Relaxed surfaces of MgSeO3 (C2/c)

Miller indices refer to the conventional cell with roughly a = 15.7 Å, b = 10.0 Å, c = 15.0 Å, beta = 110.7°. A slab's termination, or an adsorbate's site, needn't be the most stable one. Unless it was free, the lattice is the bulk crystal's, which may come from another functional.

A (110) slab (32 Mg, 96 O and 32 Se atoms), relaxed in r2SCAN with the first 93 atoms held:
160
Lattice="9.2887 0 0 4.4507 14.2755 0 0 0 32.1519" pbc="T T F"
O 3.024 2.611 11.546
Mg 5.117 3.224 11.498
O 9.45 8.591 11.617
Se 7.744 8.684 11.638
O 7.114 3.957 11.755
O 5.64 1.261 11.942
Mg 8.739 2.272 11.999
O 8.686 5.932 12.095
Mg 11.298 11.882 12.117
Mg 10.595 7.023 12.196
O 4.168 12.407 12.213
O 3.192 8.197 12.272
O 1.035 1.037 12.378
O 2.259 5.17 12.698
O 7.451 9.902 12.739
Mg 5.786 11.08 12.659
Se 2.627 1.518 12.786
O 7.888 0.838 13.143
Se 7.806 4.848 13.078
O 4.701 4.012 13.335
O 10.487 13.306 13.388
Se 6.22 0.695 13.457
O 8.971 3.672 13.464
Se 3.819 5.414 13.532
O 11.423 10.739 13.811
O 6.315 12.714 13.83
Mg 4.549 13.844 13.756
O 2.299 2.496 14.13
O 10.74 7.78 14.104
Mg 3.085 8.97 14.162
O 5.042 9.956 14.326
Mg 1.343 4.259 14.507
O 3.1 5.199 15.068
Se 7.521 12.724 15.054
O 9.418 5.807 15.162
Se 5.767 8.623 15.176
O 12.929 12.441 15.188
O 3.387 0.071 15.327
O 4.327 7.714 15.3
Se 11.489 11.531 15.313
O 0.416 0.68 15.42
Se 9.735 7.431 15.434
Mg 2.174 1.62 15.981
O 12.214 10.198 16.162
Mg 4.882 11.185 16.326
O 1.218 3.383 16.358
O 6.516 12.374 16.384
Mg 3.418 6.31 16.732
O 10.94 7.44 16.658
O 5.833 9.415 16.678
Se 8.987 0.465 16.956
O 3.834 2.207 17.025
Se 6.585 5.184 17.032
O 6.769 6.849 17.1
O 8.104 1.867 17.153
O 4.917 5.041 17.345
Se 4.999 1.031 17.41
Se 10.178 4.361 17.702
O 9.805 10.253 17.749
O 1.258 0.709 17.79
Mg 11.47 9.075 17.829
O 2.481 4.841 18.11
O 4.775 11.958 18.216
O 3.799 7.748 18.275
Mg 6.66 13.131 18.292
Mg 5.958 8.272 18.371
O 8.569 14.222 18.393
Mg 4.066 3.607 18.489
O 7.165 4.618 18.546
O 5.691 1.922 18.733
O 9.782 3.268 18.942
Se 9.512 11.47 18.851
O 7.806 11.563 18.871
Mg 7.688 2.655 18.99
Se 8.97 7.372 19.101
O 7.815 8.608 19.176
O 12.204 10.344 19.245
O 10.438 8.131 19.503
O 5.539 9.867 19.573
Se 4.383 11.103 19.647
O 8.41 0.932 19.806
Mg 1.214 1.545 19.758
O 5.548 6.912 19.877
Se 3.842 7.005 19.898
O 3.212 2.277 20.015
O 6.188 13.857 20.202
Mg 4.836 0.592 20.26
O 4.784 4.253 20.355
Mg 7.396 10.203 20.377
Mg 6.693 5.344 20.456
O 8.578 6.517 20.532
O 9.554 10.727 20.474
O 10.872 13.634 20.638
O 4.511 2.569 7.071
Mg 5.837 3.634 8.065
O 5.274 5.444 8.168
Se 3.679 2.039 8.443
O 7.708 3.801 8.678
Se 10.496 6.901 8.74
O 2.672 3.303 8.845
O 8.878 6.532 8.899
O 10.588 8.576 8.904
Se 8.906 2.678 9.13
O 5.183 2.274 9.481
O 4.553 11.879 9.489
Se 4.895 6.163 9.639
Mg 6.152 10.739 9.857
O 8.834 13.741 9.956
O 8.023 1.596 10.114
O 7.705 9.549 10.085
Mg 6.116 0.541 10.151
Mg 8.029 5.34 10.199
Mg 9.812 9.871 10.164
O 11.069 6.306 10.285
O 9.576 3.596 10.417
O 6.378 6.404 10.363
O 11.766 13.204 10.486
O 4.312 4.838 10.582
Se 4.19 13.121 10.56
Mg 2.328 4.326 10.651
Se 3.545 9.04 10.832
O 11.711 10.297 10.911
O 6.869 12.172 10.944
O 5.046 9.784 11.241
O 9.496 11.575 11.2
Se 8.391 12.87 11.328
Mg 11.217 9.467 20.898
O 7.68 3.541 20.964
O 3.555 8.215 21.001
Se 12.446 14.179 21.141
Se 3.88 3.177 21.336
O 8.449 13.486 21.482
O 0.808 2.31 21.601
O 6.597 11.646 21.598
O 5.038 1.998 21.727
Se 6.752 13.298 21.733
Se 9.255 3.714 21.785
Mg 9.968 12.144 21.884
O 7.48 9.171 22.087
O 11.624 10.994 22.166
O 7.547 0.921 22.374
Mg 8.456 7.478 22.363
O 10.375 8.371 22.44
Mg 6.73 2.636 22.611
O 7.004 6.009 22.656
Se 11.187 7.127 23.344
O 8.524 3.486 23.351
O 5.458 4.044 23.354
O 8.99 11.051 23.354
O 9.712 6.232 23.534
Se 3.533 11.122 23.503
O 13.218 12.705 23.472
Se 7.59 10.073 23.556
Se 5.725 5.643 23.807
Mg 8.38 5.149 24.313
Mg 10.3 9.691 24.254
O 8.398 8.848 24.421
O 11.362 7.959 24.752
O 11.695 10.927 24.761
O 6.701 5.501 25.173

A (11-1) slab (32 Mg, 96 O and 32 Se atoms), relaxed in r2SCAN with the first 101 atoms held:
160
Lattice="9.2887 0 0 0.5484 15.0631 0 0 0 33.0285" pbc="T T F"
O 6.903 3.168 11.536
O 7.736 11.021 11.511
O 1.779 13.871 11.461
O 2.718 10.807 11.805
Se 6.972 6.797 11.924
O 1.586 4.455 11.973
Mg 7.969 12.995 11.968
O 2.643 1.486 12.081
O 3.092 6.634 12.192
Se 3.6 9.527 12.408
Se 8.901 10.249 12.478
O 4.395 12.96 12.533
Mg 0.758 0.463 12.66
O 4.494 4.083 12.833
Se 1.652 5.942 12.794
Mg 2.302 12.473 12.909
O 5.16 10.188 12.972
O 9.593 11.72 13.096
Mg 2.537 3.169 13.237
O 5.967 7.234 13.228
O 8.686 14.558 13.174
O 0.903 2.143 13.841
Mg 4.333 6.208 13.832
O 8.021 9.881 13.895
O 7.114 12.719 13.973
O 2.259 14.252 14.097
O 2.377 5.293 14.236
Mg 5.117 11.966 14.16
Se 5.218 3.435 14.275
Mg 6.112 8.913 14.409
O 3.024 11.48 14.536
Se 7.806 14.191 14.591
Se 3.819 14.913 14.661
O 3.779 2.742 14.877
O 4.227 7.89 14.988
Se 9.187 2.579 15.145
O 5.285 4.921 15.096
Mg 8.739 11.445 15.101
O 4.701 13.633 15.264
O 9.256 6.209 15.533
O 5.64 10.568 15.608
O 8.971 13.418 15.558
O 8.869 1.072 15.807
Se 8.963 7.831 15.786
O 7.257 7.92 15.753
O 2.552 0.512 16.062
O 1.035 10.62 16.095
Mg 1.343 14.481 16.109
O 1.103 3.258 16.163
Mg 1.633 5.267 16.246
Se 2.627 11.246 16.173
O 2.367 7.105 16.734
Se 3.835 7.961 16.654
Mg 2.869 2.354 16.844
O 7.888 10.873 16.844
O 2.299 12.801 16.76
O 6.221 3.006 16.857
Mg 5.409 4.894 17.139
Se 6.22 10.925 17.185
O 3.251 4.402 17.346
O 4.991 6.886 17.269
O 7.266 5.616 17.628
O 9.006 8.1 17.551
Se 6.036 1.577 17.713
Mg 6.847 7.608 17.758
O 6.036 9.496 18.04
O 4.369 1.629 18.053
Mg 9.387 10.148 18.053
O 1.218 14.764 18.137
Se 8.422 4.541 18.243
O 0.601 5.396 18.163
Se 0.341 1.256 18.724
Mg 1.335 7.235 18.652
O 1.865 9.243 18.734
O 1.933 1.882 18.803
O 9.705 11.99 18.835
Mg 2.174 13.083 18.788
O 5 4.582 19.144
Se 3.293 4.671 19.111
O 3.387 11.429 19.09
O 6.617 1.934 19.29
O 3.834 14.146 19.339
O 3 6.293 19.364
O 8.104 13.932 19.634
Mg 3.518 1.057 19.796
O 6.972 7.581 19.801
Se 3.07 9.923 19.753
O 8.03 4.611 19.909
O 8.478 9.76 20.02
Se 8.987 12.652 20.237
Se 4.999 13.374 20.307
O 9.233 1.022 20.361
Mg 6.145 3.589 20.489
Se 7.038 9.067 20.623
Mg 7.14 0.536 20.737
O 0.591 7.209 20.661
O 1.258 13.313 20.801
O 5.691 14.845 20.924
O 4.236 2.62 21.003
Mg 7.923 6.294 21.065
O 2.065 10.359 21.056
O 7.414 2.897 7.241
O 4.123 3.303 7.659
O 1.981 4.847 7.824
Se 3.649 4.883 7.876
Se 7.8 4.285 8.096
Mg 5.774 2.448 8.46
O 6.355 4.322 9.026
O 1.297 14.941 9.046
O 9.005 3.71 9.196
Mg 9.217 1.622 9.378
O 7.131 1.431 9.535
O 1.892 2.325 9.732
Mg 1.586 4.231 9.719
O 3.606 5.151 9.71
Se 1.19 13.473 9.867
O 8.867 13.296 10.224
O 4.481 2.31 10.259
O 5.29 11.616 10.331
Se 3.084 1.334 10.427
Mg 4.088 6.922 10.538
Mg 5.32 4.098 10.838
O 4.3 8.845 10.95
Se 4.913 13.158 10.895
O 5.77 6.077 10.976
Mg 6.064 10.023 11.081
O 7.211 8.287 11.189
O 6.38 13.891 11.218
Se 7.151 1.526 11.266
O 8.866 1.451 11.353
Mg 0.457 9.135 21.508
O 2.546 0.835 21.624
O 4.161 12.954 21.731
O 7.113 2.298 21.925
Mg 0.667 0.009 22.014
O 6.447 5.225 22.012
O 7.787 8.454 22.028
Se 1.374 6.577 22.093
Mg 2.377 12.165 22.117
O 8.524 14.634 22.315
Se 3.314 2.147 22.392
Se 8.677 2.895 22.547
O 9.187 5.902 22.696
O 1.519 8.027 22.869
O 0.268 1.654 23.151
Se 5.187 5.485 23.222
Mg 4.918 14.264 23.196
O 4.434 1.266 23.329
O 1.774 13.739 23.359
O 6.612 13.376 23.509
O 4.958 3.907 23.728
Mg 6.154 2.248 23.788
Se 7.995 14.224 23.915
O 7.926 3.48 24.011
Mg 7.854 5.393 23.972
O 2.588 11.469 23.962
O 6.165 6.161 24.418
O 6.862 0.618 24.529
Se 2.428 12.962 24.762
O 3.944 13.659 24.786

A (10-1) slab (32 Mg, 96 O and 32 Se atoms), relaxed in r2SCAN with the first 74 atoms held:
160
Lattice="10.0032 0 0 0 17.4152 0 0 0 27.8165" pbc="T T F"
Mg 3.692 3.195 11.584
Mg 1.309 11.902 11.584
O 2.333 1.277 11.688
O 5.066 4.703 11.715
O 2.669 9.984 11.688
O 9.939 13.411 11.715
Mg 8.556 3.144 11.777
O 8.929 5.184 11.76
Mg 6.449 11.852 11.777
O 6.076 13.891 11.76
O 8.057 1.21 12.195
O 4.792 1.604 12.233
Se 6.18 8.408 12.218
O 6.948 9.918 12.195
O 0.21 10.312 12.233
Se 8.825 17.116 12.218
Se 3.649 0.352 12.35
Se 1.353 9.059 12.35
Se 1.353 4.31 12.858
Se 3.649 13.018 12.858
O 0.21 3.058 12.975
O 6.948 3.451 13.013
Se 6.18 4.961 12.99
O 4.792 11.765 12.975
O 8.057 12.159 13.013
Se 8.825 13.669 12.99
Mg 6.449 1.518 13.431
O 8.929 8.186 13.447
Mg 8.556 10.225 13.431
O 6.076 16.893 13.447
O 2.669 3.385 13.519
O 5.066 8.666 13.492
O 2.333 12.093 13.519
O 9.939 17.374 13.492
Mg 1.309 1.467 13.623
Mg 3.692 10.175 13.623
O 3.129 0.475 13.972
O 1.873 9.183 13.972
O 5.185 4.958 14.369
O 9.82 13.665 14.369
Se 8.806 7.042 14.666
Se 6.199 15.749 14.666
O 7.7 1.454 15.079
O 7.147 7.059 15.115
O 7.305 10.161 15.079
O 7.857 15.767 15.115
O 5.295 2.176 15.214
O 9.71 10.884 15.214
Mg 3.833 3.736 15.284
Se 3.22 6.936 15.317
Mg 1.168 12.444 15.284
Se 1.782 15.644 15.317
Mg 9.058 0.02 15.531
O 0.582 1.4 15.508
Mg 5.946 8.728 15.531
O 4.42 10.108 15.508
O 2.673 5.386 15.598
O 2.329 14.094 15.598
O 7.33 3.937 15.897
O 7.675 12.645 15.897
Mg 4.057 0.596 15.964
O 9.421 7.924 15.987
Mg 0.945 9.304 15.964
O 5.584 16.631 15.987
Se 6.783 2.387 16.178
Mg 6.17 5.588 16.211
Se 8.222 11.095 16.178
Mg 8.835 14.295 16.211
O 4.708 7.148 16.281
O 0.294 15.855 16.281
O 2.856 2.265 16.38
O 2.303 7.87 16.416
O 2.146 10.972 16.38
O 2.699 16.578 16.416
O 4.057 3.263 7.097
O 0.944 11.971 7.097
Se 3.769 2.291 8.349
Se 1.233 10.999 8.349
O 2.265 5.771 8.621
O 2.737 14.478 8.621
O 8.097 0.759 8.841
O 2.059 2.48 8.788
O 6.908 9.467 8.841
O 2.942 11.188 8.788
Se 8.41 2.414 8.891
O 3.322 8.217 8.917
Se 6.595 11.122 8.891
O 1.679 16.925 8.917
O 4.888 6.176 8.968
O 0.113 14.883 8.968
O 9.503 5.147 9.173
Mg 6.109 7.707 9.232
O 5.501 13.855 9.173
Mg 8.896 16.415 9.232
Mg 1.247 4.219 9.297
Mg 3.754 12.927 9.297
Se 3.31 6.645 9.56
Se 1.692 15.353 9.56
O 4.343 3.235 9.719
O 0.659 11.942 9.719
Mg 5.829 4.574 9.773
Mg 9.176 13.282 9.773
Mg 1.212 1.1 9.973
O 9.733 2.509 10.03
O 7.282 3.115 9.968
O 7.252 6.222 9.956
Mg 3.79 9.807 9.973
O 5.272 11.217 10.03
O 7.723 11.822 9.968
O 7.753 14.93 9.956
Se 8.938 6.166 10.368
Se 6.067 14.873 10.368
O 5.166 8.468 10.861
O 9.839 17.176 10.861
O 1.923 4.225 11.255
O 3.079 12.933 11.255
Se 1.192 2.326 16.798
Se 3.81 11.034 16.798
O 4.782 4.395 17.144
O 0.219 13.102 17.144
O 8.161 0.144 17.457
O 6.844 8.852 17.457
O 7.412 5.969 17.816
O 7.593 14.677 17.816
Mg 8.673 7.756 17.874
Mg 6.332 16.464 17.874
O 0.993 1.235 18.039
Mg 3.649 7.891 18.005
O 4.009 9.942 18.039
Mg 1.353 16.599 18.005
O 4.885 0.444 18.185
O 0.116 9.152 18.185
O 9.881 5.947 18.28
O 5.124 14.654 18.28
Se 8.59 4.839 18.467
Se 6.414 13.547 18.467
Se 3.994 4.387 18.66
O 3.057 5.839 18.658
Se 1.007 13.094 18.66
O 1.944 14.546 18.658
Se 8.652 0.28 19.092
Se 6.353 8.988 19.092
O 5.206 7.722 19.249
O 9.799 16.429 19.249
Mg 1.37 6.513 19.394
O 2.306 8.29 19.371
Mg 3.632 15.221 19.394
O 2.696 16.998 19.371
Se 4.134 0.429 19.74
O 5.22 4.774 19.723
Mg 6.533 6.229 19.717
O 7.623 8.044 19.721
Se 0.868 9.136 19.74
O 9.785 13.482 19.723
Mg 8.472 14.937 19.717
O 7.382 16.751 19.721
O 8.127 4.991 20.058
O 6.878 13.699 20.058
O 0.202 7.785 20.484
O 4.799 16.492 20.484

A (31-3) slab (48 Mg, 144 O and 48 Se atoms), relaxed in r2SCAN with the first 141 atoms held:
240
Lattice="16.9237 0 0 -4.7972 16.7415 0 0 0 29.4349" pbc="T T F"
Mg 11.968 3.409 11.364
O 1.66 8.274 11.391
O 9.468 9.507 11.405
O 0.593 0.478 11.532
O 4.37 7.129 11.505
Se 14.878 1.78 11.647
O 12.011 8.404 11.561
O 14.715 0.121 11.694
Se 1.933 9.923 11.667
O 6.617 10.46 11.713
O 4.146 15.783 11.823
Mg 11.518 15.604 11.853
Mg 2.48 6.498 11.969
O 6.843 7.497 11.953
O 3.366 4.63 12.129
Se 5.685 6.203 12.054
O 9.822 6.715 12.142
O 6.093 0.077 12.189
O 12.418 5.273 12.212
Se -1.591 11.078 12.198
Mg 9.659 1.241 12.253
O 13.399 2.327 12.306
O 14.996 5.113 12.287
Se 9.007 13.372 12.259
O -3.654 14.483 12.354
Se 6.805 1.584 12.523
O 11.351 10.798 12.459
O 10.649 13.824 12.487
Mg 12.328 12.57 12.567
O 1.714 13.715 12.561
O 10.412 3.027 12.904
Mg -0.202 4.172 12.898
Se 5.322 15.157 12.942
O 1.477 2.917 12.978
O 0.775 5.943 13.006
O 15.78 2.258 13.111
Se 3.119 3.369 13.205
O -2.87 11.629 13.178
O -1.273 14.414 13.159
Mg 2.467 15.5 13.212
Se 13.717 5.664 13.267
O 2.304 10.026 13.323
O -0.292 11.468 13.252
O 8.76 12.111 13.336
O 6.034 16.664 13.275
Se 6.441 10.538 13.41
O 5.284 9.244 13.512
Mg 9.647 10.243 13.495
O 7.98 0.959 13.642
Mg 0.609 1.137 13.611
O 5.51 6.282 13.751
Se 10.193 6.818 13.798
Se -2.751 14.962 13.818
O -2.589 16.621 13.77
O 0.115 8.337 13.903
O 11.533 16.264 13.933
O 7.756 9.612 13.96
O 2.659 7.234 14.06
Mg 6.979 7.735 14.133
O 10.467 8.467 14.074
Mg 0.159 13.333 14.1
O 4.224 14.972 14.236
Mg 13.914 2.408 14.31
O 13.689 4.466 14.439
Se 0.923 6.956 14.374
O 13.849 0.378 14.502
Se 10.856 3.422 14.51
O 8.66 6.647 14.543
Mg 0.573 10.185 14.641
O 2.931 4.233 14.661
Mg 3.499 9.098 14.689
O 1.141 15.05 14.67
O 11.944 2.163 14.828
O 12.335 12.636 14.787
Se 10.14 15.861 14.82
O 7.307 14.817 14.892
Mg 11.879 0.133 15.021
Se 3.149 12.326 14.957
O -0.152 4.311 15.094
Mg 3.913 5.95 15.23
Mg -2.907 11.548 15.198
O 10.529 10.816 15.257
O 1.413 12.049 15.271
O 9.462 3.019 15.398
O 13.239 9.671 15.371
O 3.957 10.946 15.427
Se 6.823 4.321 15.513
Se 10.802 12.465 15.533
O 6.66 2.662 15.56
O -1.438 13.001 15.579
Mg 8.26 1.404 15.719
O 0.889 1.583 15.689
Mg 11.349 9.039 15.835
O -1.212 10.039 15.819
Se -2.369 8.745 15.92
O 12.235 7.172 15.995
O 1.768 9.257 16.007
O 14.962 2.619 16.055
Mg 1.604 3.783 16.119
O 4.364 7.815 16.078
Se 7.278 13.619 16.064
Se 0.953 15.914 16.125
O 10.012 0.283 16.219
O 5.345 4.869 16.172
O 6.942 7.654 16.153
O 3.296 13.34 16.325
Se 15.674 4.126 16.389
Mg 4.274 15.111 16.433
O 10.583 16.256 16.427
O 2.595 16.366 16.353
Se 2.064 0.957 16.808
O 10.346 5.458 16.844
O 2.358 5.568 16.77
Mg 8.667 6.713 16.764
O 9.644 8.484 16.872
O 12.394 0.214 17.025
O 7.726 4.8 16.977
O 5.999 14.17 17.044
Mg 16.134 1.3 17.078
O 2.776 2.464 17.141
Se 11.988 5.911 17.071
Se 5.663 8.205 17.133
O 8.577 14.01 17.118
O 11.173 12.567 17.189
O 0.706 14.653 17.202
Se -1.613 13.079 17.276
O -2.771 11.785 17.378
Mg 1.592 12.785 17.361
O -0.074 3.5 17.508
Mg 9.478 3.679 17.477
O 11.078 2.421 17.636
O 14.379 8.823 17.617
Se 10.915 0.762 17.684
Se 2.138 9.359 17.664
O 8.276 2.064 17.799
O 8.984 10.879 17.769
O -0.298 12.153 17.826
O 11.528 9.776 17.925
O 2.412 11.008 17.94
Mg -1.076 10.276 17.999
Mg 9.028 15.874 17.966
O 2.237 15.581 7.484
Se 6.198 0.278 7.677
Se 6.692 9.495 8.37
O -0.077 16.681 8.39
O 12.19 1.114 8.514
O 6.706 11.116 8.839
O 9.675 0.138 8.931
O 8.861 3.69 8.898
Mg 3.364 15.607 9.143
O 6.997 0.68 9.217
O 5.552 8.726 9.324
O 8.128 9.118 9.301
Mg 8.668 1.822 9.439
Se 11.291 0.368 9.621
O 9.047 6.302 9.59
O -4.319 15.317 9.916
O 2.715 14.106 10.138
Se -3.431 16.721 10.091
Se 9.232 4.723 10.166
O 10.99 4.744 10.182
Mg 8.02 10.921 10.338
Mg 0.129 16.39 10.331
O 10.707 1.743 10.611
O 0.16 14.456 10.581
O -1.874 16.152 10.641
Mg 8.44 7.796 10.746
O 9.07 12.528 10.795
Se 1.448 13.353 10.899
O 3.461 10.226 11.032
O -1.652 12.262 11.014
Mg 11.446 6.51 11.051
Se 11.171 9.792 11.093
Mg 5.037 9.104 11.18
Mg -1.764 14.227 11.22
O 7.969 1.939 11.34
O 0.917 0.691 18.031
Mg 5.869 4.964 18.183
Se 9.806 9.502 18.237
O 5.63 7.015 18.307
O 0.612 9.159 18.287
Se 2.667 5.971 18.404
O 5.76 2.852 18.46
Mg 9.485 12.716 18.493
O 11.817 6.801 18.573
O 14.953 0.856 18.684
O 3.887 4.821 18.745
Mg 12.376 11.585 18.665
Se 12.096 14.774 18.819
O 4.255 14.932 18.815
Se 6.985 1.686 18.856
O 8.727 6.834 18.871
Mg 12.918 8.511 18.945
O 5.363 11.817 18.897
Mg 3.879 2.907 19.048
O 2.135 13.373 19.142
Mg 6.046 14.002 19.09
O 10.357 14.598 19.122
O 1.346 5.319 19.179
O 12.878 13.421 19.309
O 9.81 4.106 19.44
Mg 3.48 11.894 19.38
O 7.594 15.625 19.439
O 7.661 12.656 19.521
Se 6.734 11.164 19.683
O 6.911 5.156 19.929
Mg 10.432 6.015 19.853
O 10.639 11.82 19.878
Mg 0.793 0.786 19.965
O 13 10.271 20.027
O -1.314 10.353 19.968
Se 3.086 14.496 20.01
O 2.262 2.053 20.089
Mg 0.754 3.767 20.077
Se 14.774 1.664 20.18
Se 7.659 6.674 20.208
O 7.527 2.22 20.332
O 12.303 15.755 20.258
O -0.505 2.234 20.355
O 14.163 8.112 20.455
Se 10.994 3.407 20.624
O 3.878 13.267 20.839
Mg 8.285 3.945 20.851
O 11.76 4.875 20.864
Se -2.527 9.727 20.922
O 4.29 3.143 21.098
Se 7.368 15.696 21.134
O 14.735 0.396 21.249
O 6.239 14.438 21.208
Mg 10.51 15.147 21.158
O 8.856 6.058 21.256
O 6.415 11.324 21.307
Se 10.807 11.908 21.614
Mg 7.674 12.903 21.638
Se 2.86 2.62 21.737
O 8.65 14.736 21.747
O 9.869 3.223 21.844
O 1.753 3.869 21.81
O 11.22 13.512 21.902
O 9.196 11.809 22.092

A (111) slab (32 Mg, 96 O and 32 Se atoms), relaxed in r2SCAN:
160
Lattice="9.2887 0 0 -0.9356 17.9663 0 0 0 29.6477" pbc="T T F"
Se 8.065 5.783 7.266
O 8.458 9.04 7.268
O 3.612 14.11 7.307
O 7.914 4.274 8.018
O 6.738 6.593 7.966
O 0.162 6.378 8.058
Se 2.785 13.136 8.395
Mg 4.94 14.772 8.616
Se 8.065 9.648 8.697
O 6.279 9.645 8.755
O 5.235 3.022 9.338
Se 8.052 13.622 9.267
O 1.814 14.163 9.266
O 6.81 14.796 9.3
O 4.307 12.941 9.425
O 4.252 16.325 9.421
Mg 6.204 7.628 9.503
Mg 5.462 11.27 9.459
Mg 6.844 4.026 9.591
O 7.189 12.221 9.735
O 3.772 0.888 9.917
Mg 0.1 6.753 9.908
O 8.102 8.298 9.95
Se 4.295 2.313 10.542
O 8.133 2.629 10.533
O 6.192 5.803 10.521
O -0.598 13.962 10.806
O 7.834 17.324 10.82
Se 0.263 17.604 10.774
Se 0.344 3.392 10.866
O -0.123 5.053 10.866
Se 3.879 16.551 11.029
O 5.08 8.388 11.093
O 4.636 11.017 11.235
Mg 7.324 0.788 11.289
Mg 1.444 14.402 11.349
Mg 7.078 15.533 11.336
O 0.078 10.72 11.437
O 2.103 12.458 11.406
O 0.982 7.773 11.455
O 3.471 14.93 11.53
O 5.616 1.784 11.619
Mg 7.786 11.922 11.706
Mg 4.146 13.022 11.682
O 5.479 16.742 11.652
O 1.263 0.97 11.761
O 0.763 16.313 11.819
Mg 8.47 8.777 11.959
O 6.896 10.107 11.963
Se 1.686 10.921 11.998
Se 5.251 9.678 12.142
O 6.195 13.542 12.109
Se 6.191 5.921 12.224
O 7.591 6.884 12.495
O 0.398 3.368 12.57
O 6.926 4.445 12.635
Se 2.126 7.166 12.601
Mg 8.831 5.153 13.06
O 7.709 1.221 13.246
O 7.761 15.189 13.279
Mg 6.089 2.67 13.375
O 1.344 14.247 13.548
Mg 0.541 1.638 13.556
O 1.088 6.315 13.641
O 2.48 8.49 13.572
O 1.38 11.19 13.642
O 8.024 12.57 13.579
Se 3.588 0.6 13.671
O 3.8 12.977 13.659
Se 6.86 13.813 13.7
O 4.413 3.774 13.79
O 8.789 8.991 13.95
Mg 0.409 16.127 13.919
O 2.426 1.648 14.319
O -0.788 17.697 14.257
Se 6.793 17.786 14.338
O 5.038 1.068 14.417
Se 2.866 14.109 14.46
O 2.214 17.128 14.518
Mg 0.398 12.606 14.768
Mg 1.247 9.559 14.879
O 8.719 5.037 15.13
O 6.831 3.13 15.23
Se 8.067 8.056 15.188
O 0.154 2.55 15.328
Se 4.141 4.379 15.31
O 2.433 4.468 15.39
Mg 1.236 6.038 15.729
O 2.145 13.174 15.698
O 7.457 0.424 15.857
Se 4.074 8.351 15.947
Se 8.282 3.598 15.977
O 7.134 9.187 15.988
O 0.265 10.975 16.005
O 0.557 15.849 16.007
Mg 2.04 2.56 16.092
O 0.301 7.918 16.099
O 2.91 9.594 16.069
O 8.453 13.674 16.076
Mg 5.781 1.528 16.273
O 4.161 2.978 16.402
O 3.173 6.976 16.368
Mg 2.103 17.012 16.588
Se -0.481 14.999 17.047
O 4.007 17.719 17.013
O 2.183 0.83 17.078
O 3.343 15.28 17.152
Se 4.743 16.244 17.423
O 4.739 8.623 17.538
Se 5.683 12.486 17.506
Se -0.041 11.243 17.65
O 4.037 12.058 17.685
Mg 2.464 13.387 17.689
O 0.882 5.852 17.829
O 1.317 3.229 17.887
Mg 3.148 10.242 17.942
O 6.253 2.415 18.029
O 5.454 5.422 17.996
Mg 6.788 9.143 17.966
O 7.463 7.235 18.118
O -0.458 9.706 18.242
O 1.567 11.444 18.211
O 0.663 14.391 18.192
Mg 3.855 6.631 18.312
Mg 0.201 7.763 18.299
Mg 4.545 3.41 18.359
O 6.298 11.148 18.413
Se 7.055 5.613 18.618
O 5.854 13.776 18.555
Se 2.237 0.806 18.782
O 3.099 4.84 18.827
O 2.243 8.203 18.842
O 1.768 17.112 18.782
Se 1.382 4.56 18.873
O 3.736 1.569 19.115
Se 7.575 1.886 19.105
O 4.742 16.361 19.127
O 8.098 3.311 19.731
O 2.832 13.867 19.698
Mg 1.545 15.411 19.74
O 3.745 9.943 19.913
Mg 5.025 0.172 20.057
Mg 4.73 14.537 20.144
O 6.681 5.839 20.226
O 6.627 9.223 20.222
Mg 5.472 10.895 20.189
O 6.635 1.176 20.309
O 4.124 7.369 20.348
O -0.169 8.002 20.382
Se 2.882 8.542 20.381
O 4.655 12.52 20.893
Mg 5.993 7.392 21.032
Se 2.868 12.516 20.951
Se 8.149 9.028 21.253
O 1.483 15.787 21.589
O 3.02 17.89 21.63
O 4.195 15.572 21.682
O 7.322 8.055 22.34
O 2.476 13.125 22.38
Se 2.869 16.381 22.382
